Relaxed structures from a DFT study of the coincidence interface of tetragonal MoSi2(110) with two sheets of graphene

They can include metastable forms and reference structures, such as a clean host or a free molecule. Learned potentials proposed many of the starting structures, and made any amorphous part.

A slab (C52Mo16Si32), relaxed in r2SCAN+rVV10 with the first 26 atoms held:
100
Lattice="9.0194 0 0 4.4882 7.8234 0 0 0 24.6735" pbc="T T F"
C 0 0 18.682
C 7.631 0.401 18.682
C 2.427 0.602 18.682
C 1.038 1.003 18.682
C 4.853 1.204 18.682
C 3.465 1.605 18.682
C 7.28 1.805 18.682
C 5.891 2.207 18.682
C 9.707 2.407 18.682
C 8.318 2.808 18.682
C 3.114 3.009 18.682
C 10.745 3.41 18.682
C 5.54 3.611 18.682
C 4.152 4.012 18.682
C 7.967 4.213 18.682
C 6.578 4.614 18.682
C 10.394 4.814 18.682
C 9.005 5.216 18.682
C 3.801 5.416 18.682
C 11.432 5.817 18.682
C 6.228 6.018 18.682
C 4.839 6.419 18.682
C 8.654 6.62 18.682
C 7.266 7.021 18.682
C 11.081 7.222 18.682
C 9.692 7.623 18.682
Si 2.345 0.435 5.186
Si 6.854 0.436 5.186
Si 4.537 1.704 5.186
Si 9.046 1.705 5.185
Si 4.589 4.347 5.186
Si 9.099 4.347 5.186
Si 6.781 5.617 5.186
Si 11.291 5.616 5.186
Mo 2.308 3.026 5.266
Mo 6.817 3.026 5.266
Mo 4.552 6.938 5.266
Mo 9.062 6.937 5.266
Si 5.705 2.382 7.42
Si 10.215 2.381 7.419
Si 3.421 3.67 7.419
Si 7.931 3.671 7.42
Si 7.949 6.293 7.42
Si 12.458 6.293 7.42
Si 5.665 7.583 7.42
Si 10.175 7.582 7.42
Mo 3.441 1.07 7.458
Mo 7.95 1.071 7.458
Mo 5.684 4.982 7.459
Mo 10.195 4.981 7.459
Si 2.328 0.423 9.719
Si 6.838 0.427 9.718
Si 4.554 1.714 9.717
Si 9.065 1.717 9.719
Mo 2.309 3.025 9.688
Mo 6.818 3.027 9.688
Si 4.57 4.338 9.719
Si 9.082 4.337 9.721
Si 6.797 5.626 9.72
Si 11.309 5.626 9.72
Mo 4.551 6.94 9.69
Mo 9.062 6.936 9.689
Mo 3.444 1.059 11.886
Mo 7.952 1.083 11.888
Si 5.719 2.391 11.929
Si 10.234 2.395 11.941
Si 3.405 3.657 11.938
Si 7.911 3.67 11.947
Mo 5.675 4.983 11.889
Mo 10.201 4.981 11.891
Si 7.967 6.292 11.942
Si 12.472 6.309 11.947
Si 5.647 7.57 11.941
Si 10.164 7.572 11.934
C 3.797 0.163 15.333
C 2.408 0.566 15.329
C 6.224 0.763 15.343
C 4.836 1.167 15.343
C 8.652 1.366 15.319
C 7.262 1.768 15.333
C 2.059 1.971 15.337
C 9.691 2.37 15.328
C 4.486 2.57 15.348
C 3.099 2.973 15.345
C 6.913 3.172 15.348
C 5.526 3.571 15.338
C 9.337 3.773 15.323
C 7.949 4.174 15.34
C 2.748 4.375 15.328
C 10.377 4.777 15.31
C 5.173 4.977 15.312
C 3.783 5.38 15.329
C 7.6 5.579 15.336
C 6.212 5.982 15.319
C 10.024 6.183 15.33
C 8.636 6.582 15.341
C 12.451 6.782 15.338
C 11.063 7.185 15.343
C 5.858 7.385 15.327
C 4.471 7.784 15.332

A slab (C52Mo16Si32), relaxed in r2SCAN+rVV10 with the first 26 atoms held:
100
Lattice="9.0194 0 0 4.4882 7.8234 0 0 0 24.6735" pbc="T T F"
C 0 0 18.682
C 7.631 0.401 18.682
C 2.427 0.602 18.682
C 1.038 1.003 18.682
C 4.853 1.204 18.682
C 3.465 1.605 18.682
C 7.28 1.805 18.682
C 5.891 2.207 18.682
C 9.707 2.407 18.682
C 8.318 2.808 18.682
C 3.114 3.009 18.682
C 10.745 3.41 18.682
C 5.54 3.611 18.682
C 4.152 4.012 18.682
C 7.967 4.213 18.682
C 6.578 4.614 18.682
C 10.394 4.814 18.682
C 9.005 5.216 18.682
C 3.801 5.416 18.682
C 11.432 5.817 18.682
C 6.228 6.018 18.682
C 4.839 6.419 18.682
C 8.654 6.62 18.682
C 7.266 7.021 18.682
C 11.081 7.222 18.682
C 9.692 7.623 18.682
Si 4.087 0.75 5.193
Si 8.597 0.75 5.194
Si 4.139 3.392 5.194
Si 8.649 3.392 5.193
Si 6.331 4.662 5.194
Si 10.84 4.662 5.194
Si 6.383 7.304 5.193
Si 10.893 7.304 5.194
Mo 1.858 2.072 5.275
Mo 6.368 2.071 5.273
Mo 4.102 5.983 5.274
Mo 8.611 5.983 5.274
Si 5.255 1.427 7.427
Si 9.765 1.427 7.428
Si 2.971 2.716 7.428
Si 7.481 2.716 7.427
Si 7.499 5.339 7.428
Si 12.009 5.338 7.427
Si 5.215 6.627 7.427
Si 9.725 6.628 7.428
Mo 2.991 0.116 7.466
Mo 7.501 0.115 7.466
Mo 5.235 4.027 7.466
Mo 9.744 4.028 7.467
Si 4.104 0.762 9.726
Si 8.613 0.76 9.725
Mo 1.859 2.072 9.697
Mo 6.368 2.071 9.695
Si 4.123 3.383 9.729
Si 8.63 3.384 9.726
Si 6.349 4.672 9.729
Si 10.857 4.671 9.727
Mo 4.102 5.982 9.695
Mo 8.61 5.985 9.698
Si 6.366 7.295 9.726
Si 10.876 7.293 9.726
Mo 2.992 0.124 11.897
Mo 7.5 0.109 11.892
Si 5.27 1.442 11.945
Si 9.78 1.436 11.94
Si 7.465 2.707 11.943
Mo 5.24 4.028 11.899
Mo 9.74 4.027 11.897
Si 12.026 5.339 11.944
Si 5.203 6.618 11.941
Si 9.706 6.616 11.945
Si 2.953 2.712 11.958
Si 7.516 5.353 11.959
C 3.762 0.131 15.319
C 2.372 0.533 15.324
C 6.189 0.736 15.338
C 4.801 1.137 15.33
C 8.617 1.334 15.347
C 7.229 1.738 15.345
C 2.022 1.937 15.344
C 9.655 2.335 15.339
C 4.447 2.538 15.329
C 3.059 2.939 15.34
C 6.878 3.14 15.332
C 5.487 3.541 15.315
C 9.302 3.741 15.312
C 7.912 4.144 15.331
C 2.71 4.344 15.337
C 10.341 4.747 15.318
C 5.134 4.947 15.325
C 3.745 5.347 15.343
C 7.562 5.547 15.339
C 6.174 5.949 15.34
C 9.987 6.151 15.334
C 8.6 6.55 15.338
C 12.414 6.75 15.344
C 11.026 7.154 15.338
C 5.822 7.35 15.338
C 13.453 7.753 15.346

A slab (C52Mo15Si30), relaxed in r2SCAN+rVV10 with the first 26 atoms held:
97
Lattice="9.0194 0 0 4.4882 7.8234 0 0 0 24.6735" pbc="T T F"
C 0 0 18.682
C 3.815 0.201 18.682
C 2.427 0.602 18.682
C 6.242 0.802 18.682
C 4.853 1.204 18.682
C 8.669 1.404 18.682
C 7.28 1.805 18.682
C 2.076 2.006 18.682
C 9.707 2.407 18.682
C 4.503 2.608 18.682
C 3.114 3.009 18.682
C 6.929 3.21 18.682
C 5.54 3.611 18.682
C 9.356 3.811 18.682
C 7.967 4.213 18.682
C 2.763 4.413 18.682
C 10.394 4.814 18.682
C 5.19 5.015 18.682
C 3.801 5.416 18.682
C 7.616 5.617 18.682
C 6.228 6.018 18.682
C 10.043 6.219 18.682
C 8.654 6.62 18.682
C 12.47 6.82 18.682
C 11.081 7.222 18.682
C 5.877 7.422 18.682
Si 2.516 0.538 5.385
Si 7.023 0.539 5.367
Si 4.718 1.812 5.386
Si 9.22 1.807 5.35
Mo 2.491 3.123 5.432
Mo 6.988 3.13 5.436
Si 4.765 4.453 5.368
Si 9.281 4.455 5.372
Si 6.953 5.724 5.36
Si 11.466 5.723 5.361
Mo 4.725 7.043 5.446
Mo 9.236 7.051 5.437
Mo 3.615 1.177 7.642
Mo 8.133 1.175 7.61
Si 5.887 2.492 7.616
Si 10.389 2.482 7.592
Si 3.594 3.778 7.591
Si 8.106 3.78 7.589
Mo 5.865 5.094 7.628
Mo 10.372 5.08 7.616
Si 8.122 6.398 7.596
Si 12.624 6.391 7.612
Si 5.84 7.685 7.615
Si 10.345 7.682 7.613
Si 7.034 0.528 9.833
Mo 2.48 3.124 9.847
Mo 6.991 3.118 9.824
Si 9.248 4.444 9.842
Mo 9.247 7.038 9.823
Si 2.503 0.49 9.924
Si 4.746 1.83 9.894
Si 9.234 1.86 9.908
Si 4.75 4.455 9.855
Mo 4.702 7.029 9.853
Si 7.006 5.714 9.978
Si 11.429 5.708 10.007
Si 10.371 7.767 11.93
Mo 8.164 1.144 12.05
Si 3.714 3.692 11.995
Mo 3.627 1.218 12.07
Si 1.361 2.368 12.083
Si 5.953 2.505 12.067
Mo 5.802 5.069 12.07
Si 12.678 6.439 12.082
Si 5.875 7.642 12.103
C 3.807 0.146 15.306
C 7.62 0.347 15.32
C 6.232 0.75 15.336
C 1.031 0.95 15.339
C 8.66 1.353 15.308
C 3.455 1.553 15.305
C 2.064 1.954 15.334
C 5.883 2.154 15.34
C 4.496 2.556 15.328
C 8.307 2.76 15.321
C 6.922 3.156 15.329
C 10.733 3.357 15.332
C 9.346 3.761 15.324
C 4.141 3.958 15.328
C 2.753 4.359 15.33
C 6.572 4.561 15.296
C 5.18 4.963 15.308
C 8.999 5.163 15.308
C 7.611 5.566 15.302
C 11.424 5.763 15.326
C 10.037 6.165 15.314
C 4.83 6.369 15.339
C 12.462 6.766 15.338
C 7.257 6.968 15.324
C 5.869 7.371 15.347
C 9.687 7.569 15.317

A slab (C52Mo17Si34), relaxed in r2SCAN+rVV10 with the first 26 atoms held:
103
Lattice="9.0194 0 0 4.4882 7.8234 0 0 0 24.6735" pbc="T T F"
C 0 0 18.682
C 3.815 0.201 18.682
C 2.427 0.602 18.682
C 6.242 0.802 18.682
C 4.853 1.204 18.682
C 8.669 1.404 18.682
C 7.28 1.805 18.682
C 2.076 2.006 18.682
C 9.707 2.407 18.682
C 4.503 2.608 18.682
C 3.114 3.009 18.682
C 6.929 3.21 18.682
C 5.54 3.611 18.682
C 9.356 3.811 18.682
C 7.967 4.213 18.682
C 2.763 4.413 18.682
C 10.394 4.814 18.682
C 5.19 5.015 18.682
C 3.801 5.416 18.682
C 7.616 5.617 18.682
C 6.228 6.018 18.682
C 10.043 6.219 18.682
C 8.654 6.62 18.682
C 12.47 6.82 18.682
C 11.081 7.222 18.682
C 5.877 7.422 18.682
Si 8.003 1.372 4.035
Si 10.195 2.643 4.04
Si 5.733 5.284 4.039
Si 10.249 5.286 4.042
Si 7.926 6.553 4.043
Mo 1.212 0.051 4.132
Mo 5.721 0.053 4.124
Si 3.491 1.374 4.058
Si 5.68 2.641 4.052
Mo 3.456 3.965 4.128
Mo 7.96 3.962 4.122
Si 12.439 6.555 4.051
Si 2.324 0.698 6.294
Si 6.827 0.694 6.271
Mo 4.585 2.006 6.328
Mo 9.1 2.011 6.309
Si 2.344 3.32 6.282
Si 6.848 3.32 6.279
Si 4.562 4.606 6.282
Si 9.081 4.609 6.261
Mo 6.829 5.917 6.316
Mo 11.339 5.92 6.324
Si 4.587 7.229 6.279
Si 9.098 7.233 6.271
Si 8.007 1.368 8.515
Mo 7.972 3.965 8.526
Si 7.94 6.559 8.534
Mo 1.216 0.048 8.554
Mo 5.708 0.07 8.566
Si 3.471 1.361 8.621
Si 5.679 2.645 8.587
Si 10.233 2.663 8.58
Mo 3.457 3.95 8.563
Si 5.7 5.272 8.579
Si 10.213 5.269 8.59
Si 12.452 6.563 8.57
Si 6.953 3.332 10.638
Si 7.023 0.601 10.654
Mo 6.788 5.897 10.744
Mo 9.101 1.976 10.757
Si 4.401 4.713 10.809
Mo 11.269 5.942 10.752
Si 8.961 7.194 10.754
Si 2.296 0.683 10.853
Mo 4.662 2.017 10.893
Si 2.338 3.311 10.861
Si 9.084 4.599 10.926
Si 4.629 7.223 10.877
Si 5.849 4.101 12.504
Si 10.332 7.765 12.555
Mo 7.094 2.009 12.7
C 7.252 1.795 15.249
C 8.297 2.807 15.244
C 7.609 0.382 15.308
C 2.4 0.594 15.326
C 1.015 0.995 15.297
C 3.438 1.599 15.337
C 5.857 2.201 15.319
C 9.688 2.398 15.268
C 3.089 3.002 15.328
C 10.721 3.403 15.299
C 7.942 4.212 15.313
C 10.368 4.806 15.322
C 8.98 5.21 15.327
C 4.814 6.411 15.348
C 7.239 7.015 15.347
C 13.485 7.812 15.312
C 4.82 1.196 15.358
C 5.511 3.609 15.372
C 4.125 4.007 15.361
C 6.553 4.613 15.37
C 3.776 5.41 15.355
C 11.406 5.808 15.355
C 6.203 6.013 15.363
C 8.625 6.612 15.355
C 11.057 7.207 15.37
C 9.664 7.614 15.365

A slab (C52Mo16Si32), relaxed in r2SCAN+rVV10 with the first 26 atoms held:
100
Lattice="9.0194 0 0 4.4882 7.8234 0 0 0 24.6735" pbc="T T F"
C 0 0 18.682
C 7.631 0.401 18.682
C 2.427 0.602 18.682
C 1.038 1.003 18.682
C 4.853 1.204 18.682
C 3.465 1.605 18.682
C 7.28 1.805 18.682
C 5.891 2.207 18.682
C 9.707 2.407 18.682
C 8.318 2.808 18.682
C 3.114 3.009 18.682
C 10.745 3.41 18.682
C 5.54 3.611 18.682
C 4.152 4.012 18.682
C 7.967 4.213 18.682
C 6.578 4.614 18.682
C 10.394 4.814 18.682
C 9.005 5.216 18.682
C 3.801 5.416 18.682
C 11.432 5.817 18.682
C 6.228 6.018 18.682
C 4.839 6.419 18.682
C 8.654 6.62 18.682
C 7.266 7.021 18.682
C 11.081 7.222 18.682
C 9.692 7.623 18.682
Si 2.621 0.677 5.18
Si 7.131 0.677 5.181
Si 2.673 3.32 5.181
Si 7.184 3.32 5.18
Si 4.866 4.589 5.181
Si 9.375 4.589 5.18
Si 4.918 7.231 5.181
Si 9.427 7.231 5.182
Mo 4.902 1.999 5.26
Mo 9.412 1.998 5.261
Mo 7.146 5.91 5.262
Mo 11.657 5.91 5.26
Si 3.79 1.354 7.414
Si 8.299 1.354 7.415
Si 6.016 2.643 7.413
Si 10.525 2.643 7.415
Si 6.033 5.266 7.416
Si 10.543 5.266 7.414
Si 8.26 6.555 7.415
Si 12.769 6.555 7.414
Mo 1.525 0.043 7.454
Mo 6.035 0.043 7.453
Mo 3.77 3.955 7.453
Mo 8.279 3.955 7.453
Si 2.639 0.686 9.712
Si 7.15 0.689 9.716
Mo 4.903 1.999 9.682
Mo 9.411 2 9.685
Si 2.656 3.309 9.713
Si 7.166 3.311 9.714
Si 4.881 4.6 9.714
Si 9.392 4.601 9.714
Mo 7.148 5.91 9.685
Mo 11.656 5.911 9.683
Si 4.9 7.222 9.714
Si 9.412 7.222 9.716
Mo 1.528 0.038 11.883
Mo 6.039 0.049 11.886
Si 3.806 1.358 11.925
Si 8.319 1.366 11.948
Si 5.999 2.637 11.93
Si 10.506 2.629 11.931
Mo 3.762 3.953 11.881
Mo 8.279 3.957 11.885
Si 6.05 5.272 11.932
Si 10.554 5.283 11.933
Si 8.245 6.547 11.944
Si 12.753 6.548 11.934
C 3.729 0.131 15.337
C 2.34 0.534 15.319
C 6.154 0.733 15.317
C 4.764 1.134 15.339
C 8.582 1.335 15.334
C 7.194 1.736 15.33
C 1.987 1.938 15.337
C 9.62 2.338 15.34
C 4.415 2.537 15.347
C 3.027 2.94 15.339
C 6.841 3.137 15.326
C 5.454 3.539 15.342
C 9.271 3.741 15.319
C 7.88 4.143 15.312
C 2.678 4.345 15.33
C 10.308 4.747 15.329
C 5.106 4.944 15.337
C 3.717 5.348 15.332
C 7.53 5.548 15.333
C 6.143 5.946 15.331
C 9.956 6.148 15.329
C 8.567 6.551 15.336
C 12.385 6.75 15.324
C 10.995 7.151 15.315
C 5.79 7.352 15.308
C 13.42 7.755 15.323

A periodic cell (C52Mo24Si48), relaxed in r2SCAN+rVV10 with the first 38 atoms held:
124
Lattice="9.0194 0 0 4.4882 7.8234 0 0.1431 -0.2157 21.3268" pbc="T T T"
Si 2.678 0.541 1.589
Si 7.193 0.529 1.6
Si 4.874 1.809 1.601
Si 9.391 1.802 1.602
Mo 2.646 3.135 1.649
Si 4.928 4.449 1.599
Si 9.435 4.45 1.61
Si 7.12 5.718 1.607
Si 11.624 5.723 1.586
Mo 4.892 7.035 1.647
Mo 7.162 3.12 1.657
Mo 9.39 7.044 1.651
C 8.198 4.189 19.547
C 6.811 4.592 19.547
C 10.623 4.79 19.548
C 9.248 -0.022 19.574
C 7.858 0.377 19.561
C 2.656 0.578 19.559
C 1.267 0.98 19.558
C 5.082 1.182 19.566
C 3.694 1.58 19.565
C 7.508 1.781 19.56
C 6.119 2.185 19.561
C 9.935 2.381 19.558
C 8.547 2.784 19.556
C 3.344 2.985 19.584
C 10.973 3.387 19.57
C 5.771 3.59 19.556
C 4.384 3.991 19.57
C 9.237 5.19 19.553
C 4.03 5.392 19.57
C 11.661 5.792 19.558
C 6.461 5.994 19.563
C 5.07 6.396 19.587
C 8.884 6.595 19.58
C 7.495 6.999 19.563
C 11.312 7.197 19.564
C 9.923 7.601 19.582
Si 1.536 2.485 3.818
Si 6.047 2.483 3.82
Si 3.756 3.771 3.818
Si 8.266 3.769 3.821
Si 3.78 6.396 3.816
Si 8.289 6.398 3.82
Si 6 7.681 3.816
Si 10.509 7.681 3.818
Mo 3.777 1.173 3.855
Mo 8.289 1.169 3.856
Mo 6.023 5.083 3.858
Mo 10.533 5.084 3.856
Si 2.66 0.524 6.1
Si 7.171 0.523 6.1
Si 4.897 1.819 6.1
Si 9.407 1.819 6.101
Mo 2.646 3.127 6.099
Mo 7.156 3.127 6.099
Si 4.904 4.435 6.101
Si 9.415 4.435 6.101
Si 7.141 5.731 6.101
Si 11.652 5.731 6.101
Mo 4.89 7.038 6.099
Mo 9.4 7.039 6.099
Mo 3.779 1.171 8.359
Mo 8.289 1.171 8.36
Si 1.528 2.479 8.358
Si 6.038 2.479 8.358
Si 3.765 3.775 8.358
Si 8.275 3.775 8.359
Mo 6.023 5.083 8.361
Mo 10.533 5.083 8.36
Si 3.772 6.391 8.359
Si 8.282 6.391 8.359
Si 6.008 7.687 8.359
Si 10.519 7.686 8.359
Si 2.67 0.526 10.64
Si 7.18 0.529 10.641
Si 4.889 1.813 10.638
Si 9.4 1.815 10.641
Mo 2.647 3.126 10.602
Mo 7.157 3.127 10.603
Si 4.912 4.441 10.64
Si 9.424 4.44 10.643
Si 7.132 5.725 10.642
Si 11.644 5.725 10.643
Mo 4.889 7.041 10.604
Mo 9.401 7.036 10.603
Mo 3.785 1.16 12.803
Mo 8.291 1.182 12.81
Si 6.058 2.491 12.848
Mo 6.013 5.085 12.808
Mo 10.537 5.08 12.811
Si 10.573 2.494 12.862
Si 3.743 3.759 12.855
Si 8.249 3.769 12.87
Si 8.305 6.394 12.86
Si 12.809 6.41 12.87
Si 5.986 7.674 12.86
Si 10.504 7.671 12.857
C 0.215 -0.047 16.222
C 4.029 0.154 16.225
C 2.64 0.558 16.223
C 6.456 0.754 16.232
C 5.068 1.158 16.232
C 8.884 1.358 16.204
C 7.493 1.76 16.219
C 2.291 1.963 16.23
C 9.924 2.363 16.217
C 4.718 2.562 16.241
C 3.331 2.965 16.24
C 7.144 3.163 16.239
C 5.758 3.563 16.232
C 9.569 3.765 16.214
C 8.182 4.165 16.229
C 2.981 4.367 16.221
C 10.609 4.769 16.198
C 5.405 4.968 16.204
C 4.016 5.372 16.222
C 7.833 5.571 16.224
C 6.444 5.974 16.207
C 10.257 6.174 16.216
C 8.868 6.574 16.229
C 12.684 6.774 16.228
C 11.295 7.177 16.231
C 6.091 7.378 16.22

A slab (C52Mo24Si48), relaxed in r2SCAN+rVV10 with the first 38 atoms held:
124
Lattice="9.0194 0 0 4.4882 7.8234 0 0 0 30.9987" pbc="T T F"
C 8.198 4.189 9.849
C 6.811 4.592 9.849
C 10.623 4.79 9.85
C 7.858 0.377 9.863
C 2.656 0.578 9.861
C 1.267 0.98 9.86
C 5.082 1.182 9.868
C 3.694 1.58 9.867
C 7.508 1.781 9.862
C 6.119 2.185 9.864
C 9.935 2.381 9.86
C 8.547 2.784 9.858
C 3.344 2.985 9.886
C 1.953 3.387 9.872
C 5.771 3.59 9.858
C 4.384 3.991 9.872
C 9.237 5.19 9.855
C 4.03 5.392 9.872
C 11.661 5.792 9.86
C 6.461 5.994 9.865
C 5.07 6.396 9.889
C 8.884 6.595 9.883
C 7.495 6.999 9.865
C 11.312 7.197 9.866
C 9.923 7.601 9.884
C 4.717 7.801 9.876
Si 2.821 0.325 13.218
Si 7.336 0.313 13.229
Si 5.017 1.593 13.23
Si 9.534 1.587 13.231
Si 5.071 4.234 13.228
Si 9.578 4.234 13.238
Si 7.263 5.503 13.236
Si 11.767 5.507 13.215
Mo 2.789 2.919 13.278
Mo 7.305 2.905 13.286
Mo 5.035 6.819 13.276
Mo 9.533 6.828 13.28
C 0.177 0.053 6.515
C 3.992 0.253 6.514
C 2.603 0.654 6.514
C 6.419 0.855 6.514
C 5.03 1.256 6.514
C 8.845 1.457 6.514
C 7.456 1.858 6.514
C 2.253 2.058 6.514
C 9.883 2.46 6.514
C 4.679 2.66 6.514
C 3.29 3.062 6.515
C 7.106 3.262 6.514
C 5.717 3.663 6.514
C 9.533 3.864 6.513
C 8.144 4.265 6.513
C 2.94 4.465 6.515
C 10.57 4.867 6.514
C 5.366 5.067 6.514
C 3.978 5.469 6.515
C 7.793 5.669 6.514
C 6.404 6.071 6.514
C 10.22 6.271 6.515
C 8.831 6.672 6.515
C 12.646 6.873 6.515
C 11.257 7.274 6.515
C 6.054 7.474 6.514
Si 1.679 2.269 15.448
Si 6.189 2.267 15.45
Si 3.899 3.556 15.448
Si 3.923 6.18 15.445
Si 8.431 6.182 15.45
Si 6.143 7.466 15.446
Si 10.652 7.466 15.448
Mo 3.92 0.958 15.483
Mo 8.432 0.954 15.484
Si 8.409 3.554 15.451
Mo 6.166 4.867 15.485
Mo 10.676 4.868 15.483
Si 2.802 0.309 17.73
Si 7.313 0.308 17.731
Si 5.04 1.605 17.73
Si 9.55 1.604 17.731
Mo 2.788 2.913 17.726
Mo 7.299 2.912 17.726
Si 5.047 4.22 17.731
Si 9.557 4.22 17.731
Si 7.284 5.516 17.731
Si 11.794 5.516 17.73
Mo 5.033 6.824 17.726
Mo 9.542 6.824 17.726
Mo 3.921 0.957 19.984
Mo 8.43 0.957 19.984
Si 1.67 2.265 19.99
Si 6.179 2.265 19.99
Si 3.906 3.56 19.99
Si 8.416 3.56 19.99
Mo 6.165 4.869 19.985
Mo 10.675 4.869 19.984
Si 3.914 6.177 19.989
Si 8.424 6.177 19.99
Si 6.15 7.472 19.989
Si 10.66 7.472 19.99
Mo 2.788 2.913 22.229
Mo 7.297 2.913 22.229
Mo 5.032 6.825 22.229
Mo 9.541 6.825 22.229
Si 2.811 0.315 22.269
Si 7.321 0.315 22.27
Si 5.03 1.6 22.269
Si 9.539 1.6 22.27
Si 5.055 4.227 22.27
Si 9.565 4.227 22.27
Si 7.274 5.512 22.27
Si 11.784 5.511 22.269
Mo 3.921 0.958 24.424
Mo 8.43 0.958 24.424
Mo 6.165 4.87 24.424
Mo 10.674 4.869 24.424
Si 1.692 2.278 24.503
Si 6.202 2.278 24.503
Si 3.884 3.548 24.503
Si 8.393 3.548 24.503
Si 3.936 6.19 24.503
Si 8.446 6.19 24.503
Si 6.128 7.459 24.503
Si 10.638 7.459 24.503

A slab (C52Mo24Si48), relaxed in r2SCAN+rVV10 with the first 38 atoms held:
124
Lattice="9.0194 0 0 4.4882 7.8234 0 0 0 32.167" pbc="T T F"
C 8.198 4.189 13.245
C 6.811 4.592 13.244
C 10.623 4.79 13.245
C 7.858 0.377 13.258
C 2.656 0.578 13.257
C 1.267 0.98 13.256
C 5.082 1.182 13.263
C 3.694 1.58 13.262
C 7.508 1.781 13.258
C 6.119 2.185 13.259
C 9.935 2.381 13.255
C 8.547 2.784 13.253
C 3.344 2.985 13.282
C 1.953 3.387 13.268
C 5.771 3.59 13.253
C 4.384 3.991 13.268
C 9.237 5.19 13.251
C 4.03 5.392 13.268
C 11.661 5.792 13.256
C 6.461 5.994 13.261
C 5.07 6.396 13.285
C 8.884 6.595 13.278
C 7.495 6.999 13.261
C 11.312 7.197 13.262
C 9.923 7.601 13.279
C 4.717 7.801 13.272
Si 2.821 0.325 16.613
Si 7.336 0.313 16.625
Si 5.017 1.593 16.626
Si 9.534 1.587 16.626
Si 5.071 4.234 16.623
Si 9.578 4.234 16.634
Si 7.263 5.503 16.631
Si 11.767 5.507 16.61
Mo 2.789 2.919 16.673
Mo 7.305 2.905 16.681
Mo 5.035 6.819 16.672
Mo 9.533 6.828 16.676
Si 8.4 0.353 6.704
Si 4.743 4.223 6.728
Si 10.174 7.667 6.714
Si 1.682 1.114 6.753
Si 2.195 3.48 6.797
Si 7.364 4.788 6.784
Si 6.498 2.213 6.888
Si 7.88 7.196 6.999
Mo 4.104 1.869 7.129
Mo 5.543 6.469 7.397
Mo 8.775 2.792 7.457
Mo 9.615 5.318 7.587
C 8.613 2.865 9.775
C 9.675 3.88 9.755
C 9.3 5.294 9.839
C 5.149 6.495 9.782
C 7.928 0.465 9.933
C 8.977 1.46 9.882
C 3.77 1.67 9.9
C 4.808 2.677 9.907
C 7.218 3.281 9.918
C 2.051 3.474 9.941
C 4.451 4.083 9.931
C 3.078 4.475 9.942
C 5.497 5.081 9.872
C 11.741 5.886 9.88
C 10.354 6.299 9.886
C 12.762 6.892 9.858
C 6.194 7.508 9.911
C 4.124 0.265 9.993
C 6.547 0.872 9.99
C 1.345 1.078 9.955
C 2.381 2.082 9.96
C 6.195 2.277 9.975
C 6.879 4.684 9.97
C 7.908 5.689 9.979
C 7.578 7.093 10.011
C 10.001 7.699 9.983
Si 1.678 2.269 18.845
Si 6.189 2.268 18.846
Si 3.899 3.557 18.844
Si 8.409 3.555 18.848
Si 3.922 6.18 18.842
Si 8.431 6.182 18.847
Si 6.143 7.466 18.843
Si 10.652 7.467 18.845
Mo 3.92 0.958 18.877
Mo 8.432 0.954 18.878
Mo 6.166 4.867 18.88
Mo 10.676 4.868 18.878
Si 2.799 0.307 21.125
Si 7.309 0.306 21.125
Si 5.043 1.607 21.125
Si 9.553 1.606 21.125
Mo 2.788 2.913 21.119
Mo 7.298 2.912 21.119
Si 5.043 4.218 21.126
Si 9.553 4.219 21.126
Si 7.287 5.518 21.126
Si 11.798 5.518 21.125
Mo 5.033 6.824 21.118
Mo 9.542 6.824 21.118
Mo 3.921 0.957 23.363
Mo 8.431 0.957 23.363
Si 1.679 2.27 23.402
Si 6.189 2.27 23.402
Si 3.898 3.555 23.402
Si 8.408 3.555 23.402
Mo 6.165 4.868 23.363
Mo 10.675 4.869 23.363
Si 3.923 6.182 23.401
Si 8.433 6.182 23.402
Si 6.142 7.467 23.401
Si 10.652 7.467 23.402
Si 2.825 0.322 25.636
Si 7.334 0.322 25.636
Si 5.017 1.592 25.636
Si 9.527 1.592 25.636
Mo 2.788 2.913 25.557
Mo 7.298 2.912 25.557
Si 5.069 4.234 25.636
Si 9.578 4.234 25.636
Si 7.262 5.504 25.637
Si 11.771 5.504 25.636
Mo 5.033 6.824 25.557
Mo 9.542 6.824 25.557
